Relaxed surfaces of ZnSnTa2Os4 (P4/mmm)

Miller indices refer to the conventional cell with roughly a = 4.4 Å, c = 6.3 Å. A slab's termination, or an adsorbate's site, needn't be the most stable one. Unless it was free, the lattice is the bulk crystal's, which may come from another functional.

A (100) slab (12 Os, 3 Sn, 6 Ta and 3 Zn atoms), relaxed in r2SCAN with the first 8 atoms held:
24
Lattice="4.4465 0 0 0 6.2699 0 0 0 26.0163" pbc="T T F"
Ta 2.223 0 11.897
Os 0 1.537 11.897
Sn 2.223 3.135 11.897
Os 0 4.733 11.897
Zn 0 0 14.12
Os 2.223 1.537 14.12
Ta 0 3.135 14.12
Os 2.223 4.733 14.12
Sn 2.223 3.135 7.023
Ta 2.223 0 7.566
Os 0 1.608 7.578
Os 0 4.662 7.578
Ta 0 3.135 9.636
Zn 0 0 9.677
Os 2.223 1.544 9.654
Os 2.223 4.726 9.654
Ta 2.223 0 16.325
Os 0 1.546 16.363
Sn 2.223 3.135 16.386
Os 0 4.724 16.363
Os 2.223 1.394 18.468
Ta 0 3.135 18.512
Os 2.223 4.876 18.468
Zn 0 0 18.873

A (112) slab (20 Os, 5 Sn, 10 Ta and 5 Zn atoms), relaxed in r2SCAN:
40
Lattice="6.2883 0 0 0 8.88 0 0 0 23.8238" pbc="T T F"
Sn 3.144 2.198 6.939
Zn 3.144 6.667 7.276
Ta 0 6.58 7.548
Ta 0 2.289 7.588
Os 1.694 4.446 7.598
Os 4.594 4.446 7.598
Os 1.669 8.859 7.574
Os 4.62 8.859 7.574
Ta 3.144 0.012 9.669
Os 1.576 2.237 9.69
Os 4.712 2.237 9.69
Zn 0 4.431 9.675
Ta 3.144 4.395 9.71
Os 1.565 6.615 9.66
Os 4.724 6.615 9.66
Sn 0 8.862 9.667
Os 1.558 0.007 11.924
Os 4.73 0.007 11.924
Ta 0 2.2 11.912
Zn 3.144 2.2 11.912
Os 1.558 4.394 11.9
Os 4.73 4.394 11.9
Ta 0 6.641 11.912
Sn 3.144 6.641 11.912
Ta 3.144 0.006 14.114
Os 1.576 2.164 14.133
Os 4.712 2.164 14.133
Zn 0 8.85 14.149
Sn 0 4.419 14.156
Ta 3.144 4.389 14.155
Os 1.565 6.666 14.164
Os 4.724 6.666 14.164
Ta 0 2.112 16.236
Os 1.669 4.422 16.25
Os 4.62 4.422 16.25
Os 1.694 8.835 16.226
Os 4.594 8.835 16.226
Ta 0 6.701 16.276
Zn 3.144 6.614 16.548
Sn 3.144 2.203 16.885

A (111) slab (32 Os, 8 Sn, 16 Ta and 8 Zn atoms), relaxed in r2SCAN:
64
Lattice="6.2883 0 0 0 14.0282 0 0 0 26.1423" pbc="T T F"
Ta 0 12.359 7.635
Zn 3.144 12.541 7.565
Sn 0 1.667 8.33
Os 1.663 10.544 8.301
Os 4.625 10.544 8.301
Sn 3.144 8.19 8.395
Os 1.87 3.712 8.48
Os 4.418 3.712 8.48
Ta 0 8.464 8.947
Ta 3.144 1.404 8.951
Os 1.511 13.378 9.487
Os 4.777 13.378 9.487
Os 1.567 6.221 9.553
Os 4.721 6.221 9.553
Ta 0 4.173 10.296
Zn 0 11.211 10.294
Ta 3.144 11.228 10.282
Zn 3.144 4.276 10.569
Os 1.572 2.082 10.945
Os 4.716 2.082 10.945
Os 1.597 9.118 10.937
Os 4.691 9.118 10.937
Ta 3.144 6.997 11.519
Ta 0 0.016 11.627
Sn 0 6.974 11.623
Sn 3.144 13.977 11.661
Os 1.532 4.865 12.449
Os 4.757 4.865 12.449
Os 1.559 11.883 12.382
Os 4.73 11.883 12.382
Ta 0 9.785 13.046
Zn 0 2.766 13.076
Ta 3.144 2.8 13.097
Zn 3.144 9.82 13.067
Os 1.613 7.721 13.693
Os 4.676 7.721 13.693
Os 1.585 0.703 13.761
Os 4.703 0.703 13.761
Sn 3.144 5.612 14.519
Sn 0 12.637 14.481
Ta 3.144 12.569 14.515
Ta 0 5.589 14.623
Os 1.547 3.467 15.205
Os 4.742 3.467 15.205
Os 1.572 10.504 15.197
Os 4.716 10.504 15.197
Zn 0 8.31 15.574
Zn 3.144 1.375 15.848
Ta 3.144 8.413 15.846
Ta 0 1.358 15.861
Os 1.577 6.365 16.59
Os 4.711 6.365 16.59
Os 1.633 13.236 16.655
Os 4.655 13.236 16.655
Ta 3.144 4.122 17.195
Ta 0 11.182 17.191
Sn 0 4.395 17.748
Os 1.274 8.873 17.662
Os 5.014 8.873 17.662
Os 1.481 2.042 17.841
Os 4.807 2.042 17.841
Sn 3.144 10.919 17.812
Ta 3.144 0.227 18.508
Zn 0 0.045 18.577

A (001) slab (16 Os, 4 Sn, 8 Ta and 4 Zn atoms), relaxed in r2SCAN:
32
Lattice="6.2883 0 0 0 6.2883 0 0 0 27.4398" pbc="T T F"
Sn 3.144 0 7.402
Ta 0 0 7.87
Os 1.601 1.632 9.098
Os 4.687 1.632 9.098
Os 1.601 4.656 9.098
Os 4.687 4.656 9.098
Ta 3.144 0 10.505
Zn 0 0 10.593
Ta 0 3.144 10.557
Zn 3.144 3.144 10.67
Os 1.567 1.554 12.137
Os 4.721 1.554 12.137
Os 1.567 4.734 12.137
Os 4.721 4.734 12.137
Ta 0 0 13.743
Sn 3.144 0 13.73
Sn 0 3.144 13.709
Ta 3.144 3.144 13.697
Os 1.577 1.59 15.303
Os 4.712 1.59 15.303
Os 1.577 4.698 15.303
Os 4.712 4.698 15.303
Zn 0 0 16.77
Zn 3.144 3.144 16.847
Ta 3.144 0 16.883
Ta 0 3.144 16.935
Os 1.543 1.512 18.342
Os 4.746 1.512 18.342
Os 1.543 4.776 18.342
Os 4.746 4.776 18.342
Ta 3.144 3.144 19.57
Sn 0 3.144 20.038

A (113) slab (48 Os, 12 Sn, 24 Ta and 12 Zn atoms), relaxed in r2SCAN:
96
Lattice="6.2883 0 0 0 22.6525 0 0 0 25.3432" pbc="T T F"
Sn 0 21.892 7.452
Ta 0 10.918 7.746
Zn 3.144 14.985 7.916
Zn 0 3.204 8.093
Os 1.828 12.674 8.145
Os 4.461 12.674 8.145
Os 1.886 1.143 8.201
Os 4.402 1.143 8.201
Ta 3.144 3.562 8.359
Ta 0 14.665 8.37
Sn 0 7.931 8.591
Os 1.371 5.536 8.792
Os 4.917 5.536 8.792
Os 1.604 16.881 8.82
Os 4.684 16.881 8.82
Sn 3.144 19.173 8.786
Ta 3.144 7.842 9.262
Ta 0 19.185 9.264
Os 1.545 10.002 9.643
Os 4.744 10.002 9.643
Os 1.598 21.309 9.674
Os 4.691 21.309 9.674
Ta 0 0.818 10.008
Ta 3.144 12.079 10.234
Zn 0 12.195 10.156
Zn 3.144 0.748 10.332
Os 1.601 3.002 10.432
Os 4.688 3.002 10.432
Os 1.569 14.314 10.481
Os 4.72 14.314 10.481
Sn 3.144 5.248 10.832
Ta 0 5.219 10.917
Sn 0 16.545 10.922
Ta 3.144 16.55 10.851
Os 1.565 7.443 11.308
Os 4.724 7.443 11.308
Os 1.6 18.751 11.343
Os 4.688 18.751 11.343
Ta 0 9.524 11.802
Zn 3.144 9.572 11.845
Ta 3.144 20.849 11.808
Zn 0 20.881 11.78
Os 1.53 0.378 12.264
Os 4.758 0.378 12.264
Os 1.527 11.708 12.296
Os 4.761 11.708 12.296
Sn 0 2.588 12.636
Ta 3.144 2.552 12.653
Ta 0 13.95 12.69
Sn 3.144 13.914 12.707
Os 1.617 4.794 13.048
Os 4.671 4.794 13.048
Os 1.614 16.124 13.079
Os 4.674 16.124 13.079
Zn 0 6.93 13.498
Ta 3.144 6.978 13.541
Ta 0 18.305 13.535
Zn 3.144 18.273 13.563
Os 1.58 9.059 14.035
Os 4.709 9.059 14.035
Os 1.544 20.403 14
Os 4.744 20.403 14
Ta 3.144 11.283 14.426
Sn 3.144 22.61 14.421
Sn 0 11.254 14.511
Ta 0 22.605 14.493
Os 1.576 2.188 14.862
Os 4.713 2.188 14.862
Os 1.544 13.5 14.911
Os 4.745 13.5 14.911
Zn 0 15.754 15.012
Ta 0 4.423 15.109
Zn 3.144 4.307 15.187
Ta 3.144 15.683 15.335
Os 1.599 6.5 15.701
Os 4.689 6.5 15.701
Os 1.546 17.845 15.67
Os 4.742 17.845 15.67
Ta 0 8.66 16.081
Ta 3.144 19.97 16.079
Os 1.54 22.273 16.523
Os 4.749 22.273 16.523
Os 1.773 10.966 16.552
Os 4.515 10.966 16.552
Sn 0 19.982 16.557
Sn 3.144 8.571 16.752
Ta 3.144 1.837 16.973
Ta 0 12.94 16.984
Os 1.258 15.359 17.142
Os 5.03 15.359 17.142
Os 1.316 3.828 17.198
Os 4.972 3.828 17.198
Zn 3.144 13.298 17.25
Zn 0 1.517 17.427
Ta 3.144 5.584 17.597
Sn 3.144 17.262 17.892

A (201) slab (40 Os, 10 Sn, 20 Ta and 10 Zn atoms), relaxed in r2SCAN:
80
Lattice="8.893 0 0 0 13.3048 0 0 0 25.3771" pbc="T T F"
Sn 2.481 9.677 7.417
Ta 0.015 3.475 7.803
Zn 8.89 6.322 8.061
Os 0.057 10.831 8.113
Os 6.714 4.863 8.233
Sn 2.644 2.159 8.304
Os 2.124 4.813 8.331
Os 4.569 11.336 8.326
Zn 4.44 6.114 8.375
Ta 1.921 12.519 8.61
Ta 7.012 12.562 8.552
Os 4.42 0.348 9.038
Os 0.062 1.016 9.043
Sn 6.397 2.222 8.966
Os 2.201 7.321 9.02
Os 6.712 7.227 9.145
Ta 4.472 8.837 9.521
Ta 8.883 8.782 9.541
Os 4.331 3.72 10.046
Os 6.656 10.398 9.96
Os 2.208 10.375 10.129
Os 8.88 3.788 10.196
Zn 8.869 11.832 10.619
Ta 6.616 5.137 10.733
Ta 2.192 5.163 10.787
Zn 4.419 11.771 10.8
Os 2.186 13.286 11.043
Os 6.663 13.298 11.004
Os 4.417 6.643 11.161
Os 8.853 6.632 11.235
Ta 4.398 1.49 11.506
Ta 8.888 1.507 11.595
Sn 2.194 8.117 11.656
Sn 6.652 8.174 11.658
Os 6.644 2.892 12.035
Os 2.182 2.91 12.096
Os 8.891 9.628 12.142
Os 4.411 9.603 12.171
Zn 4.418 4.384 12.59
Ta 6.659 11.073 12.627
Zn 8.865 4.463 12.787
Ta 2.212 11.078 12.75
Os 4.445 12.523 13.235
Os 8.858 12.549 13.206
Os 6.629 5.936 13.281
Os 2.198 5.955 13.342
Sn 2.205 0.672 13.719
Sn 6.641 0.73 13.721
Ta 4.442 7.34 13.783
Ta 8.845 7.356 13.871
Os 4.407 2.215 14.142
Os 8.863 2.204 14.217
Os 6.632 8.866 14.334
Os 2.216 8.853 14.373
Ta 2.169 3.71 14.644
Ta 6.638 3.683 14.59
Zn 8.865 10.38 14.577
Zn 4.423 10.32 14.759
Os 4.434 5.059 15.181
Os 6.655 11.777 15.248
Os 8.777 5.127 15.331
Os 2.209 11.754 15.417
Ta 4.437 0.065 15.836
Ta 0.025 0.01 15.856
Os 2.266 1.62 16.232
Os 4.509 7.831 16.334
Os 8.866 8.498 16.339
Os 6.648 1.526 16.357
Sn 1.95 6.625 16.411
Ta 2.565 9.589 16.826
Ta 6.368 9.632 16.767
Zn 8.887 2.732 17.002
Os 6.57 4.034 17.046
Os 2.268 3.983 17.144
Sn 7.091 6.688 17.073
Os 0.122 10.816 17.051
Zn 4.443 2.524 17.316
Os 4.503 11.321 17.264
Ta 4.461 5.371 17.574
Sn 6.928 12.475 17.96

A (312) slab (32 Os, 8 Sn, 16 Ta and 8 Zn atoms), relaxed in r2SCAN:
64
Lattice="8.88 0 0 -0.026 10.881 0 0 0 23.9061" pbc="T T F"
Sn -0.006 7.165 7.249
Sn 6.651 10.771 7.243
Zn 4.42 7.117 7.501
Ta 0.077 1.706 7.679
Ta 4.389 1.667 7.721
Os 0.023 4.531 7.724
Os 4.407 4.537 7.678
Os 0.179 9.829 7.716
Os 4.262 9.783 7.78
Os 6.714 2.593 8.645
Os 2.255 8.361 8.626
Zn 2.231 0.173 8.689
Os 2.179 2.81 8.733
Ta 6.651 5.469 8.691
Ta 2.235 5.56 8.672
Os 6.597 8.259 8.749
Os -0.003 0.88 10.013
Ta 8.789 9.019 10.044
Os 4.472 0.848 10.059
Sn 4.471 3.605 10.101
Zn 8.847 3.59 10.116
Os 8.819 6.309 10.065
Os 4.485 6.364 10.087
Ta 4.491 9.036 10.15
Sn 2.193 7.299 11.215
Ta 2.211 1.81 11.278
Ta 6.692 1.81 11.256
Os 2.197 4.558 11.295
Os 6.679 4.625 11.266
Zn 6.67 7.333 11.264
Os 2.215 10.032 11.274
Os 6.651 10.054 11.257
Os 4.427 2.649 12.64
Os 0.03 2.716 12.611
Ta 0.016 5.463 12.629
Ta 4.415 5.463 12.65
Os -0.014 8.122 12.632
Os 4.429 8.1 12.649
Zn 4.41 10.821 12.642
Sn 0.007 10.855 12.691
Os 6.622 0.91 13.819
Os 2.288 0.965 13.841
Zn 2.259 3.684 13.79
Sn 6.636 3.669 13.805
Os 6.635 6.426 13.847
Ta 6.59 9.119 13.756
Os 2.229 6.394 13.893
Ta 2.292 9.135 13.863
Ta 8.871 1.714 15.234
Ta 4.456 1.805 15.215
Os 0.047 4.464 15.174
Zn -0.005 7.101 15.217
Os 4.483 9.896 15.157
Os 4.392 4.681 15.261
Os 8.825 9.794 15.28
Os 6.818 8.372 16.126
Os 2.203 2.742 16.182
Os 6.699 2.736 16.228
Ta 2.15 5.568 16.227
Ta 6.718 5.607 16.185
Os 2.022 8.325 16.19
Zn 6.687 0.157 16.405
Sn 2.232 0.109 16.657
Sn 4.429 7.383 16.663

A (102) slab (32 Os, 8 Sn, 16 Ta and 8 Zn atoms), relaxed in r2SCAN:
64
Lattice="8.893 0 0 0 10.8811 0 0 0 25.1993" pbc="T T F"
Zn 0 6.93 7.412
Os 0 4.386 7.784
Ta 0 1.618 7.852
Os 0 9.541 7.883
Sn 2.48 10.815 8.325
Sn 6.413 10.815 8.325
Ta 2.152 5.382 8.809
Ta 6.741 5.382 8.809
Os 2.005 8.175 8.812
Os 6.888 8.175 8.812
Os 2.16 2.583 8.935
Os 6.733 2.583 8.935
Zn 4.447 3.711 9.706
Os 4.447 1.006 9.911
Os 4.447 6.35 9.937
Ta 4.447 9.078 9.876
Os 0 6.212 10.067
Os 0 0.797 10.173
Zn 0 3.524 10.217
Ta 0 9.038 10.305
Ta 2.215 1.751 11.338
Ta 6.678 1.751 11.338
Os 2.266 4.512 11.266
Os 6.627 4.512 11.266
Sn 2.247 7.245 11.319
Sn 6.646 7.245 11.319
Os 2.266 10.013 11.314
Os 6.627 10.013 11.314
Os 4.447 2.813 12.433
Zn 4.447 0.104 12.457
Ta 4.447 5.489 12.537
Os 4.447 8.271 12.502
Os 0 2.568 12.697
Ta 0 5.35 12.662
Zn 0 10.735 12.742
Os 0 8.025 12.767
Os 2.181 0.826 13.886
Os 6.712 0.826 13.886
Sn 2.2 3.594 13.88
Sn 6.693 3.594 13.88
Os 2.18 6.326 13.933
Os 6.713 6.326 13.933
Ta 2.231 9.087 13.862
Ta 6.662 9.087 13.862
Ta 4.447 1.8 14.895
Zn 4.447 7.314 14.982
Os 4.447 10.041 15.026
Os 4.447 4.626 15.132
Ta 0 1.76 15.323
Os 0 4.488 15.262
Os 0 9.833 15.288
Zn 0 7.127 15.494
Os 2.286 8.255 16.264
Os 6.607 8.255 16.264
Os 2.441 2.663 16.388
Os 6.452 2.663 16.388
Ta 2.294 5.457 16.39
Ta 6.599 5.457 16.39
Sn 1.967 0.024 16.875
Sn 6.926 0.024 16.875
Os 4.447 1.298 17.317
Ta 4.447 9.22 17.347
Os 4.447 6.452 17.415
Zn 4.447 3.908 17.788
